Relaxed crystal structures

CuAlAs4 (Pc), relaxed in HSE06:
{"group": "Pc", "cell": {"a": 5.326, "b": 5.351, "c": 9.618, "beta": 90.94}, "sites": [["Cu", "2a", 0.249, 0.8535, 0.145], ["Al", "2a", 0.7491, 0.6588, 0.8516], ["As", "2a", 0.5677, 0.1683, 0.1319], ["As", "2a", 0.0831, 0.3273, 0.8484], ["As", "2a", 0.9201, 1.007, 0.9997], ["As", "2a", 0.4014, 0.5206, 0.0036]]}

CuGeSiAs3 (Cc), relaxed in HSE06:
{"group": "Cc", "cell": {"a": 6.786, "b": 11.777, "c": 6.794, "beta": 109.35}, "sites": [["Cu", "4a", 0, 0.0845, 0], ["Ge", "4a", 0.0222, 0.4163, 0.0072], ["Si", "4a", -0.0003, 0.7501, 0.0076], ["As", "4a", 0.3709, 0.0842, 0.1229], ["As", "4a", 0.3966, 0.416, 0.1332], ["As", "4a", 0.3781, 0.7479, 0.1297]]}

Cu2Ge2Te3 (R-3m), relaxed in HSE06:
{"group": "R-3m", "cell": {"a": 4.25, "c": 31.525}, "sites": [["Cu", "6c", 0, 0, 0.1435], ["Ge", "6c", 0, 0, 0.3864], ["Te", "3a", 0, 0, 0], ["Te", "6c", 0, 0, 0.226]]}

LiCuSn2Te3 (R3m), relaxed in HSE06:
{"group": "R3m", "cell": {"a": 4.48, "c": 33.12}, "sites": [["Cu", "3a", 0, 0, 0.1401], ["Li", "3a", 0, 0, 0.8603], ["Sn", "3a", 0, 0, 0.3893], ["Sn", "3a", 0, 0, 0.6118], ["Te", "3a", 0, 0, 0.0013], ["Te", "3a", 0, 0, 0.2218], ["Te", "3a", 0, 0, 0.7796]]}

LiCaCuSn2Te4 (R3m), relaxed in HSE06:
{"group": "R3m", "cell": {"a": 4.491, "c": 44.416}, "sites": [["Ca", "3a", 0, 0, 0], ["Cu", "3a", 0, 0, 0.1872], ["Li", "3a", 0, 0, 0.8137], ["Sn", "3a", 0, 0, 0.4174], ["Sn", "3a", 0, 0, 0.5829], ["Te", "3a", 0, 0, 0.1264], ["Te", "3a", 0, 0, 0.8742], ["Te", "3a", 0, 0, 0.2911], ["Te", "3a", 0, 0, 0.7083]]}

LiCuGe2Te3 (Cm), relaxed in HSE06:
{"group": "Cm", "cell": {"a": 7.665, "b": 4.287, "c": 10.823, "beta": 104.3}, "sites": [["Cu", "2a", 0.1412, 0, 0.4237], ["Li", "2a", 0.8494, 0, 0.58], ["Ge", "2a", 0.4149, 0, 0.159], ["Ge", "2a", 0.6397, 0, 0.8408], ["Te", "2a", -0.0104, 0, 0.0027], ["Te", "2a", 0.2064, 0, 0.6787], ["Te", "2a", 0.7569, 0, 0.3258]]}

LiCuGe2Te3 (Cm), relaxed in HSEsol:
{"group": "Cm", "cell": {"a": 7.489, "b": 4.239, "c": 10.693, "beta": 103.78}, "sites": [["Cu", "2a", 0.1412, 0, 0.4237], ["Li", "2a", 0.8564, 0, 0.5776], ["Ge", "2a", 0.4111, 0, 0.1585], ["Ge", "2a", 0.6381, 0, 0.8405], ["Te", "2a", -0.0041, 0, 0.0027], ["Te", "2a", 0.2166, 0, 0.6791], ["Te", "2a", 0.7628, 0, 0.3248]]}

KCuSn2Te3 (P63mc), relaxed in HSEsol:
{"group": "P6_3mc", "cell": {"a": 4.434, "c": 25.015}, "sites": [["Te", "2a", 0, 0, 0], ["Cu", "2b", "1/3", "2/3", -0.0085], ["K", "2b", "1/3", "2/3", 0.5982], ["Te", "2b", "1/3", "2/3", 0.1932], ["Sn", "2a", 0, 0, 0.257], ["Te", "2b", "1/3", "2/3", 0.8413], ["Sn", "2b", "1/3", "2/3", 0.4065]]}

NaCuGe2Te3 (P63mc), relaxed in HSEsol:
{"group": "P6_3mc", "cell": {"a": 4.269, "c": 22.468}, "sites": [["Te", "2a", 0, 0, 0], ["Cu", "2b", "1/3", "2/3", -0.0349], ["Na", "2b", "1/3", "2/3", 0.5918], ["Te", "2b", "1/3", "2/3", 0.1855], ["Ge", "2a", 0, 0, 0.2498], ["Te", "2b", "1/3", "2/3", 0.8362], ["Ge", "2b", "1/3", "2/3", 0.4036]]}

NaCuSn2Te2Se (P63mc), relaxed in HSEsol:
{"group": "P6_3mc", "cell": {"a": 4.346, "c": 22.97}, "sites": [["Te", "2a", 0, 0, 0], ["Cu", "2b", "1/3", "2/3", -0.0004], ["Na", "2b", "1/3", "2/3", 0.5952], ["Se", "2b", "1/3", "2/3", 0.1693], ["Sn", "2a", 0, 0, 0.2312], ["Te", "2b", "1/3", "2/3", 0.8238], ["Sn", "2b", "1/3", "2/3", 0.3973]]}

NaCuSnGeTe3 (P63mc), relaxed in HSEsol:
{"group": "P6_3mc", "cell": {"a": 4.333, "c": 23.223}, "sites": [["Te", "2a", 0, 0, 0], ["Cu", "2b", "1/3", "2/3", -0.0016], ["Na", "2b", "1/3", "2/3", 0.5913], ["Te", "2b", "1/3", "2/3", 0.1801], ["Ge", "2a", 0, 0, 0.2409], ["Te", "2b", "1/3", "2/3", 0.8235], ["Sn", "2b", "1/3", "2/3", 0.3959]]}

LiCuSn2Te2Se (R3m), relaxed in HSE06:
{"group": "R3m", "cell": {"a": 4.394, "c": 32.552}, "sites": [["Cu", "3a", 0, 0, 0.1431], ["Li", "3a", 0, 0, 0.864], ["Sn", "3a", 0, 0, 0.3885], ["Sn", "3a", 0, 0, 0.6064], ["Te", "3a", 0, 0, -0.0026], ["Se", "3a", 0, 0, 0.2195], ["Te", "3a", 0, 0, 0.7802]]}

LiCuSn2TeSe2 (R3m), relaxed in HSE06:
{"group": "R3m", "cell": {"a": 4.319, "c": 31.777}, "sites": [["Li", "3a", 0, 0, 0], ["Cu", "3a", 0, 0, 0.2789], ["Sn", "3a", 0, 0, 0.5196], ["Sn", "3a", 0, 0, 0.7464], ["Te", "3a", 0, 0, 0.9143], ["Se", "3a", 0, 0, 0.1336], ["Se", "3a", 0, 0, 0.3572]]}

LiCuSn2Te2Se (P63mc), relaxed in HSE06:
{"group": "P6_3mc", "cell": {"a": 4.36, "c": 21.608}, "sites": [["Te", "2a", 0, 0, 0], ["Cu", "2b", "1/3", "2/3", 0.0355], ["Li", "2b", "1/3", "2/3", 0.5918], ["Se", "2b", "1/3", "2/3", 0.152], ["Sn", "2a", 0, 0, 0.2236], ["Te", "2b", "1/3", "2/3", 0.8186], ["Sn", "2b", "1/3", "2/3", 0.4004]]}

NaLiCu2Sn4Te4Se2 (P3m1), relaxed in HSE06:
{"group": "P3m1", "cell": {"a": 4.378, "c": 22.546}, "sites": [["Te", "1a", 0, 0, 0], ["Cu", "1b", "1/3", "2/3", 0.0317], ["Li", "1c", "2/3", "1/3", 0.0781], ["Se", "1b", "1/3", "2/3", 0.1454], ["Sn", "1a", 0, 0, 0.2102], ["Te", "1c", "2/3", "1/3", 0.3055], ["Sn", "1b", "1/3", "2/3", 0.382], ["Te", "1a", 0, 0, 0.4873], ["Cu", "1c", "2/3", "1/3", 0.4875], ["Na", "1b", "1/3", "2/3", 0.5892], ["Se", "1c", "2/3", "1/3", 0.6632], ["Sn", "1a", 0, 0, 0.728], ["Te", "1b", "1/3", "2/3", 0.8236], ["Sn", "1c", "2/3", "1/3", 0.8989]]}
